Relaxed structures: LaNi4Ge

In LaNi4Ge, a fraction x of the La atoms was replaced by Y. Every composition used one cell of 12 atoms with 2 of these sites, and the atoms and the lattice relaxed.

LaNi4Ge (Cmmm), relaxed in r2SCAN+rVV10:
{"group": "Cmmm", "cell": {"a": 5.144, "b": 8.377, "c": 4.003}, "sites": [["Ge", "2c", 0, 0.5, 0.5], ["La", "2a", 0, 0, 0], ["Ni", "4f", 0.25, 0.25, 0.5], ["Ni", "4i", 0, 0.3336, 0]]}

LaNi4Ge (Cmmm), relaxed in HSE12:
{"group": "Cmmm", "cell": {"a": 5.227, "b": 8.205, "c": 4.048}, "sites": [["Ge", "2c", 0, 0.5, 0.5], ["La", "2a", 0, 0, 0], ["Ni", "4f", 0.25, 0.25, 0.5], ["Ni", "4i", 0, 0.3386, 0]]}

LaYNi8Ge2 (Immm), relaxed in PBEsol:
{"group": "Immm", "cell": {"a": 5.041, "b": 7.956, "c": 8.306}, "sites": [["Ge", "4h", 0, 0.2531, 0.5], ["La", "2d", 0, 0.5, 0], ["Ni", "4i", 0, 0, 0.3323], ["Ni", "4j", 0, 0.5, 0.3347], ["Ni", "8k", 0.25, 0.25, 0.25], ["Y", "2a", 0, 0, 0]]}

LaYNi8Ge2 (Immm), relaxed in r2SCAN+rVV10:
{"group": "Immm", "cell": {"a": 5.055, "b": 7.964, "c": 8.324}, "sites": [["Ge", "4h", 0, 0.2535, 0.5], ["La", "2d", 0, 0.5, 0], ["Ni", "4i", 0, 0, 0.3322], ["Ni", "4j", 0, 0.5, 0.3348], ["Ni", "8k", 0.25, 0.25, 0.25], ["Y", "2a", 0, 0, 0]]}

LaYNi8Ge2 (Immm), relaxed in HSE06:
{"group": "Immm", "cell": {"a": 5.126, "b": 8.031, "c": 8.245}, "sites": [["Ge", "4h", 0, 0.2528, 0.5], ["La", "2d", 0, 0.5, 0], ["Ni", "4i", 0, 0, 0.3369], ["Ni", "4j", 0, 0.5, 0.3397], ["Ni", "8k", 0.25, 0.25, 0.25], ["Y", "2a", 0, 0, 0]]}

LaYNi8Ge2 (Immm), relaxed in HSE12:
{"group": "Immm", "cell": {"a": 5.129, "b": 8.031, "c": 8.202}, "sites": [["Ge", "4h", 0, 0.253, 0.5], ["La", "2d", 0, 0.5, 0], ["Ni", "4i", 0, 0, 0.3375], ["Ni", "4j", 0, 0.5, 0.3405], ["Ni", "8k", 0.25, 0.25, 0.25], ["Y", "2a", 0, 0, 0]]}

YNi4Ge (Cmmm), relaxed in r2SCAN+rVV10:
{"group": "Cmmm", "cell": {"a": 4.98, "b": 8.278, "c": 3.954}, "sites": [["Ge", "2c", 0, 0.5, 0.5], ["Ni", "4f", 0.25, 0.25, 0.5], ["Ni", "4i", 0, 0.3342, 0], ["Y", "2a", 0, 0, 0]]}

YNi4Ge (Cmmm), relaxed in HSE06:
{"group": "Cmmm", "cell": {"a": 5.046, "b": 8.207, "c": 3.989}, "sites": [["Ge", "2c", 0, 0.5, 0.5], ["Ni", "4f", 0.25, 0.25, 0.5], ["Ni", "4i", 0, 0.3387, 0], ["Y", "2a", 0, 0, 0]]}
